Relaxed surfaces of ScLuBiPdB3C3 (R3)

Miller indices refer to the conventional cell with roughly a = 4.7 Å, c = 23.1 Å. A slab's termination, or an adsorbate's site, needn't be the most stable one. Unless it was free, the lattice is the bulk crystal's, which may come from another functional.

A (0001) slab (6 B, 2 Bi, 6 C, 2 Lu, 2 Pd and 2 Sc atoms), relaxed in r2SCAN with the first 10 atoms held:
20
Lattice="4.6925 0 0 -2.3462 4.0638 0 0 0 28.6537" pbc="T T F"
C 1.576 0.022 11.576
B 0.742 1.355 11.566
C 3.885 1.354 11.576
B -1.544 2.744 11.566
C 1.577 2.687 11.576
B 0.802 4.029 11.566
Sc 2.346 1.355 13.41
Bi 0 2.709 15.244
Pd 2.346 1.355 16.044
Lu 0 0 17.16
Bi 0 0 7.524
Pd 0 2.709 8.043
Lu 2.346 1.355 9.496
C 1.538 0 19.212
B 3.084 0 19.19
C -0.769 1.332 19.212
B 0.804 1.393 19.19
B -1.542 2.671 19.19
C 1.577 2.731 19.212
Sc 0 0 20.924

A (10-17) slab (15 B, 5 Bi, 15 C, 5 Lu, 5 Pd and 5 Sc atoms), relaxed in r2SCAN with the first 15 atoms held:
50
Lattice="4.6925 0 0 -2.3462 12.1671 0 0 0 27.1449" pbc="T T F"
C 1.539 7.871 11.879
B 3.088 7.864 11.886
C -0.77 8.909 12.713
B 0.802 8.948 12.757
Sc 0 0.019 12.996
Bi 0 3.28 13.264
Pd 2.346 4.837 13.489
Lu 0 6.592 13.469
B -1.544 9.949 13.562
C 1.577 9.999 13.589
C -0.808 11.038 14.425
B 0.742 11.031 14.432
B -1.544 12.115 15.303
C 1.576 12.076 15.259
Sc 2.346 3.186 15.542
Bi 2.075 9.027 7.942
C 3.962 2.259 8.13
Sc 2.43 6.068 8.081
B 0.564 2.847 8.166
C 1.652 3.782 8.425
Pd -0.322 10.647 8.408
Lu 4.329 0.054 8.507
B 3.197 3.596 8.496
C -0.774 4.798 9.255
B 0.773 4.822 9.291
C 1.609 5.765 10.189
B 3.18 5.779 10.253
Sc -0.001 9.006 10.414
Bi 2.159 0.014 10.779
Pd -0.152 1.669 10.818
Lu 2.269 3.391 10.887
B 0.814 6.79 11.039
C -0.75 6.819 11.074
Bi 2.33 6.407 15.807
C 1.581 1.001 16.119
B 3.16 0.96 16.067
Lu 2.335 9.755 16.065
Pd -0.003 7.911 16.252
B 0.739 1.994 17.023
C 3.886 1.988 16.998
C 1.564 2.962 17.923
B 3.131 3.004 17.912
Lu 2.323 0.484 18.324
Sc -0.199 6.357 18.387
Bi -0.024 9.497 18.605
C -0.764 4.112 18.708
B 0.794 4.114 18.673
Pd 2.325 10.811 18.662
B 2.742 4.795 19.198
C 1.501 5.456 19.215

A (01-18) slab (15 B, 5 Bi, 15 C, 5 Lu, 5 Pd and 5 Sc atoms), relaxed in r2SCAN with the first 17 atoms held:
50
Lattice="4.6925 0 0 0 13.25 0 0 0 26.2827" pbc="T T F"
Pd 0 1.489 11.392
C 3.924 6.611 11.648
B 0.803 6.652 11.607
Sc 2.346 9.9 11.576
Bi 0 12.063 12.297
C 1.539 5.521 12.415
B 3.088 5.516 12.406
Lu 2.346 1.023 13.084
B 0.802 4.379 13.206
C 3.923 4.432 13.181
Pd 2.346 11.416 13.73
B 3.149 3.328 13.945
Sc 0 6.576 13.914
C 1.577 3.288 13.986
Bi 2.346 8.74 14.635
B 0.742 2.192 14.745
C 3.885 2.197 14.753
Bi 4.687 5.51 7.539
B 2.732 11.812 8.182
C 1.482 12.453 8.223
Lu 2.341 7.429 8.572
B 0.786 11.071 8.629
C 3.918 11.079 8.591
Pd 2.338 4.638 8.677
Sc 4.475 0.021 9.143
C 1.559 9.851 9.245
B 3.124 9.886 9.249
Bi 2.343 2.211 9.981
B 0.734 8.806 10.048
C 3.881 8.807 10.079
Lu 0.003 4.401 10.651
B 3.149 7.714 10.915
C 1.579 7.764 10.878
Lu 4.687 10.961 15.426
C 1.596 1.143 15.576
B 3.16 1.098 15.586
Pd 4.617 8.064 16.089
Sc 2.31 3.386 16.179
B 0.83 0.006 16.284
C 3.963 13.24 16.353
Bi 4.58 5.383 17.121
C 1.578 12.114 17.138
B 3.126 12.182 17.133
Lu 2.149 7.657 17.654
B 0.869 10.874 17.905
C 4.006 11.077 17.941
Pd 2.227 4.927 18.373
B 2.904 10.246 18.423
C 1.633 9.65 18.541
Sc 0.134 13.148 18.49

A (01-15) slab (12 B, 4 Bi, 12 C, 4 Lu, 4 Pd and 4 Sc atoms), relaxed in r2SCAN with the first 17 atoms held:
40
Lattice="4.6925 0 0 2.3462 10.1981 0 0 0 27.3284" pbc="T T F"
B 3.148 2.523 11.697
C 1.576 2.568 11.661
Sc 2.346 4.823 11.883
Bi 4.692 7.095 12.088
Lu 2.346 9.426 12.348
C 3.924 1.639 12.707
B 0.803 1.669 12.658
Pd 2.346 6.793 13.632
B 3.088 0.747 13.696
C 1.539 0.754 13.704
B 3.148 10.022 14.735
C 6.269 10.067 14.699
Sc 4.692 2.125 14.921
Bi 2.346 4.396 15.126
Lu 4.692 6.727 15.386
C 3.924 9.138 15.745
B 5.495 9.168 15.696
C 6.168 6.565 8.003
B 2.721 5.93 8.129
C 3.913 5.32 8.701
B 5.476 5.326 8.736
Sc 4.459 7.587 8.688
Bi 2.357 10.005 9
Lu 2.353 1.864 9.411
C 1.557 4.282 9.627
B 3.127 4.323 9.622
Pd 4.707 9.413 10.548
B 5.425 3.419 10.635
C 3.88 3.426 10.657
Pd 4.634 4.08 16.682
B 3.087 8.305 16.751
C 6.23 8.277 16.783
B 5.51 7.301 17.829
C 3.951 7.481 17.82
Sc 4.722 9.761 17.877
Bi 4.627 1.715 18.291
Lu 2.168 4.088 18.318
B 2.846 6.774 18.469
C 1.572 6.208 18.696
Pd 2.277 1.626 19.614
